Relaxed surfaces of Ti5Si4 (Pnma)

Miller indices refer to the conventional cell with roughly a = 6.5 Å, b = 12.5 Å, c = 6.6 Å. A slab's termination, or an adsorbate's site, needn't be the most stable one. Unless it was free, the lattice is the bulk crystal's, which may come from another functional.

A (010) slab with H added as an adsorbate (1 H, 16 Si and 20 Ti atoms), relaxed in r2SCAN with the first 24 atoms held:
37
Lattice="6.4884 0 0 0 6.6197 0 0 0 26.3762" pbc="T T F"
Si 2.077 3.332 6.147
Si 5.321 6.597 6.147
Ti 3.252 1.222 7.04
Ti 0.008 2.088 7.04
Ti 4.208 4.429 7.032
Ti 0.964 5.501 7.032
Si 6.189 4.1 8.702
Si 2.945 5.83 8.702
Si 1.299 0.884 8.821
Si 4.543 2.426 8.821
Ti 2.141 3.315 8.828
Ti 5.385 6.614 8.828
Ti 4.25 4.487 10.341
Ti 1.006 5.442 10.341
Ti 3.229 1.163 10.701
Ti 6.473 2.147 10.701
Si 2.107 3.519 11.467
Si 5.351 6.41 11.467
Si 1.137 0.21 12.409
Si 4.381 3.1 12.409
Ti 0.015 4.472 13.175
Ti 3.259 5.457 13.175
Ti 5.482 1.177 13.536
Ti 2.238 2.133 13.536
Si 5.188 5.721 14.974
Ti 4.347 3.304 15.052
Si 1.937 4.192 15.088
Ti 1.092 6.616 15.051
Si 3.543 0.775 15.173
Si 0.287 2.516 15.203
Ti 2.274 2.193 16.842
Ti 5.529 1.009 16.874
Ti 6.406 4.596 16.852
Ti 3.33 5.385 16.861
H 5.037 5.92 17.631
Si 1.264 0.013 17.708
Si 4.425 3.18 17.709

A (010) slab with H added as an adsorbate (1 H, 16 Si and 20 Ti atoms), relaxed in r2SCAN with the first 24 atoms held:
37
Lattice="6.4884 0 0 0 6.6197 0 0 0 26.3762" pbc="T T F"
Si 2.077 3.332 6.147
Si 5.321 6.597 6.147
Ti 3.252 1.222 7.04
Ti 0.008 2.088 7.04
Ti 4.208 4.429 7.032
Ti 0.964 5.501 7.032
Si 6.189 4.1 8.702
Si 2.945 5.83 8.702
Si 1.299 0.884 8.821
Si 4.543 2.426 8.821
Ti 2.141 3.315 8.828
Ti 5.385 6.614 8.828
Ti 4.25 4.487 10.341
Ti 1.006 5.442 10.341
Ti 3.229 1.163 10.701
Ti 6.473 2.147 10.701
Si 2.107 3.519 11.467
Si 5.351 6.41 11.467
Si 1.137 0.21 12.409
Si 4.381 3.1 12.409
Ti 0.015 4.472 13.175
Ti 3.259 5.457 13.175
Ti 5.482 1.177 13.536
Ti 2.238 2.133 13.536
Ti 1.097 0 15.047
Ti 4.342 3.309 15.046
Si 5.18 5.735 15.035
Si 1.937 4.195 15.053
Si 3.542 0.79 15.187
Si 0.291 2.525 15.172
Ti 5.546 1.082 16.833
Ti 2.268 2.228 16.838
Ti 6.462 4.566 16.831
Ti 3.26 5.364 16.842
Si 1.249 0.041 17.715
Si 4.424 3.242 17.715
H 6.06 6.16 17.955

A (010) slab with OH added as an adsorbate (1 H, 1 O, 16 Si and 20 Ti atoms), relaxed in r2SCAN with the first 24 atoms held:
38
Lattice="6.4884 0 0 0 6.6197 0 0 0 26.3762" pbc="T T F"
Si 2.077 3.332 6.147
Si 5.321 6.597 6.147
Ti 3.252 1.222 7.04
Ti 0.008 2.088 7.04
Ti 4.208 4.429 7.032
Ti 0.964 5.501 7.032
Si 6.189 4.1 8.702
Si 2.945 5.83 8.702
Si 1.299 0.884 8.821
Si 4.543 2.426 8.821
Ti 2.141 3.315 8.828
Ti 5.385 6.614 8.828
Ti 4.25 4.487 10.341
Ti 1.006 5.442 10.341
Ti 3.229 1.163 10.701
Ti 6.473 2.147 10.701
Si 2.107 3.519 11.467
Si 5.351 6.41 11.467
Si 1.137 0.21 12.409
Si 4.381 3.1 12.409
Ti 0.015 4.472 13.175
Ti 3.259 5.457 13.175
Ti 5.482 1.177 13.536
Ti 2.238 2.133 13.536
Si 1.944 4.211 14.963
Ti 1.103 0.004 15.064
Ti 4.333 3.314 15.062
Si 5.18 5.734 15.073
Si 3.527 0.789 15.19
Si 0.301 2.539 15.173
Ti 5.495 1.068 16.832
Ti 2.302 2.337 16.893
Ti 0.102 4.579 16.875
Ti 3.162 5.328 16.865
Si 1.19 0.226 17.716
Si 4.601 3.273 17.702
O 1.655 3.891 18.027
H 1.683 3.919 18.988

A (010) slab (16 Si and 20 Ti atoms), relaxed in RPBE:
36
Lattice="6.5564 0 0 0 6.6886 0 0 0 26.4929" pbc="T T F"
Si 1.18 0.022 7.396
Si 4.458 3.323 7.396
Ti 5.584 1.132 8.286
Ti 2.306 2.212 8.286
Ti 6.55 4.579 8.295
Ti 3.271 5.454 8.295
Si 3.581 0.8 9.975
Si 0.302 2.545 9.975
Ti 1.117 0.006 10.103
Ti 4.395 3.339 10.103
Si 1.969 4.24 10.098
Si 5.247 5.793 10.098
Ti 5.54 1.189 11.633
Ti 2.262 2.155 11.633
Ti 0.018 4.517 11.999
Ti 3.297 5.516 11.999
Si 1.152 0.21 12.768
Si 4.43 3.134 12.768
Si 2.127 3.555 13.725
Si 5.405 6.478 13.725
Ti 3.26 1.173 14.494
Ti 6.538 2.172 14.494
Ti 4.295 4.534 14.86
Ti 1.016 5.499 14.86
Si 1.309 0.895 16.395
Si 4.587 2.449 16.395
Ti 2.162 3.35 16.39
Ti 5.44 6.683 16.39
Si 6.254 4.144 16.518
Si 2.976 5.889 16.518
Ti 3.285 1.235 18.198
Ti 0.007 2.109 18.198
Ti 4.251 4.477 18.207
Ti 0.973 5.556 18.207
Si 2.098 3.366 19.096
Si 5.376 6.667 19.096

A (010) slab with H added as an adsorbate (1 H, 16 Si and 20 Ti atoms), relaxed in RPBE with the first 18 atoms held:
37
Lattice="6.5564 0 0 0 6.6886 0 0 0 26.4929" pbc="T T F"
Si 1.18 0.022 6.146
Si 4.458 3.323 6.146
Ti 5.584 1.132 7.036
Ti 2.306 2.212 7.036
Ti 6.55 4.579 7.045
Ti 3.271 5.454 7.045
Si 3.581 0.8 8.725
Si 0.302 2.545 8.725
Si 1.969 4.24 8.848
Si 5.247 5.793 8.848
Ti 1.117 0.006 8.853
Ti 4.395 3.339 8.853
Ti 5.54 1.189 10.383
Ti 2.262 2.155 10.383
Ti 0.018 4.517 10.749
Ti 3.297 5.516 10.749
Si 1.152 0.21 11.518
Si 4.43 3.134 11.518
Si 2.134 3.555 12.475
Si 5.398 6.466 12.469
Ti 3.279 1.182 13.236
Ti 6.51 2.191 13.217
Ti 4.307 4.519 13.634
Ti 1.003 5.482 13.605
Si 1.305 0.911 15.045
Ti 2.163 3.347 15.143
Ti 5.449 6.685 15.141
Si 4.596 2.444 15.186
Si 6.269 4.14 15.306
Si 2.971 5.903 15.259
Ti 3.186 1.238 16.971
Ti 0.085 2.037 16.964
Ti 4.254 4.476 16.952
Ti 0.973 5.667 16.984
H 1.46 0.706 17.75
Si 2.085 3.469 17.825
Si 5.281 6.672 17.824

A (010) slab with H added as an adsorbate (1 H, 16 Si and 20 Ti atoms), relaxed in RPBE with the first 18 atoms held:
37
Lattice="6.5564 0 0 0 6.6886 0 0 0 26.4929" pbc="T T F"
Si 1.18 0.022 6.146
Si 4.458 3.323 6.146
Ti 5.584 1.132 7.036
Ti 2.306 2.212 7.036
Ti 6.55 4.579 7.045
Ti 3.271 5.454 7.045
Si 3.581 0.8 8.725
Si 0.302 2.545 8.725
Si 1.969 4.24 8.848
Si 5.247 5.793 8.848
Ti 1.117 0.006 8.853
Ti 4.395 3.339 8.853
Ti 5.54 1.189 10.383
Ti 2.262 2.155 10.383
Ti 0.018 4.517 10.749
Ti 3.297 5.516 10.749
Si 1.152 0.21 11.518
Si 4.43 3.134 11.518
Si 2.129 3.555 12.472
Si 5.403 6.473 12.472
Ti 3.26 1.168 13.24
Ti 6.533 2.171 13.234
Ti 4.292 4.535 13.619
Ti 1.018 5.495 13.61
Si 1.316 0.894 15.123
Si 4.594 2.445 15.14
Ti 2.165 3.344 15.136
Ti 5.445 6.685 15.137
Si 6.262 4.135 15.266
Si 2.976 5.888 15.285
Ti 0.022 2.071 16.941
Ti 0.95 5.594 16.948
Ti 3.259 1.27 16.952
Ti 4.263 4.433 16.951
Si 2.082 3.409 17.832
Si 5.285 6.643 17.828
H 0.421 0.464 18.093

A (010) slab with OH added as an adsorbate (1 H, 1 O, 16 Si and 20 Ti atoms), relaxed in RPBE with the first 18 atoms held:
38
Lattice="6.5564 0 0 0 6.6886 0 0 0 26.4929" pbc="T T F"
Si 1.18 0.022 6.146
Si 4.458 3.323 6.146
Ti 5.584 1.132 7.036
Ti 2.306 2.212 7.036
Ti 6.55 4.579 7.045
Ti 3.271 5.454 7.045
Si 3.581 0.8 8.725
Si 0.302 2.545 8.725
Si 1.969 4.24 8.848
Si 5.247 5.793 8.848
Ti 1.117 0.006 8.853
Ti 4.395 3.339 8.853
Ti 5.54 1.189 10.383
Ti 2.262 2.155 10.383
Ti 0.018 4.517 10.749
Ti 3.297 5.516 10.749
Si 1.152 0.21 11.518
Si 4.43 3.134 11.518
Si 2.126 3.569 12.467
Si 5.416 6.48 12.476
Ti 3.235 1.152 13.203
Ti 0.003 2.172 13.237
Ti 4.295 4.546 13.608
Ti 1.03 5.509 13.631
Si 4.586 2.427 15.038
Si 1.324 0.904 15.163
Ti 2.18 3.346 15.15
Ti 5.446 6.687 15.154
Si 6.255 4.125 15.26
Si 3 5.896 15.286
Ti 1.009 5.611 16.938
Ti 3.349 1.294 16.963
Ti 6.458 2.074 16.986
Ti 4.24 4.336 17.004
Si 1.93 3.382 17.814
Si 5.359 6.483 17.827
O 4.945 2.817 18.181
H 4.899 2.774 19.148
